Relaxed structures: V2Te9

In V2Te9, every V atom was replaced by Nb or Ta. Each began in the structure of V2Te9, and the atoms and the lattice relaxed within its symmetry.

V2Te9 (C2/c), relaxed in rev-vdW-DF2 (VASP):
{"group": "C2/c", "cell": {"a": 11.231, "b": 13.366, "c": 8.849, "beta": 94.62}, "sites": [["Te", "4e", 0, 0.0871, 0.75], ["Te", "8f", 0.0622, 0.1501, 0.4407], ["Te", "8f", 0.102, 0.3207, 0.6242], ["Te", "8f", 0.1601, 0.3366, 0.1888], ["Te", "8f", 0.2447, 0.4214, 0.9385], ["V", "8f", 0.132, 0.2345, 0.9209]]}

Ta2Te9 (C2/c), relaxed in rev-vdW-DF2 (VASP):
{"group": "C2/c", "cell": {"a": 11.544, "b": 13.655, "c": 8.902, "beta": 94.67}, "sites": [["Ta", "8f", 0.1316, 0.2339, 0.9186], ["Te", "4e", 0, 0.0822, 0.75], ["Te", "8f", 0.0606, 0.1487, 0.4394], ["Te", "8f", 0.103, 0.3197, 0.6158], ["Te", "8f", 0.1584, 0.3412, 0.1931], ["Te", "8f", 0.2418, 0.4243, 0.9412]]}

Nb2Te9 (C2/c), held on the lattice of V2Te9, relaxed in r2SCAN+D3(BJ) (VASP):
{"group": "C2/c", "cell": {"a": 11.297, "b": 13.529, "c": 8.898, "beta": 95.3}, "sites": [["Nb", "8f", 0.1321, 0.2331, 0.9182], ["Te", "4e", 0, 0.0801, 0.75], ["Te", "8f", 0.063, 0.1472, 0.4461], ["Te", "8f", 0.107, 0.3179, 0.6145], ["Te", "8f", 0.1565, 0.3451, 0.1884], ["Te", "8f", 0.2369, 0.4257, 0.9401]]}

Nb2Te9 (C2/c), held on the lattice of V2Te9, relaxed in rev-vdW-DF2 (VASP):
{"group": "C2/c", "cell": {"a": 11.233, "b": 13.369, "c": 8.85, "beta": 94.63}, "sites": [["Nb", "8f", 0.1299, 0.2341, 0.9177], ["Te", "4e", 0, 0.0777, 0.75], ["Te", "8f", 0.0655, 0.1493, 0.4379], ["Te", "8f", 0.1078, 0.3235, 0.6151], ["Te", "8f", 0.1557, 0.3435, 0.1934], ["Te", "8f", 0.2422, 0.4277, 0.9401]]}
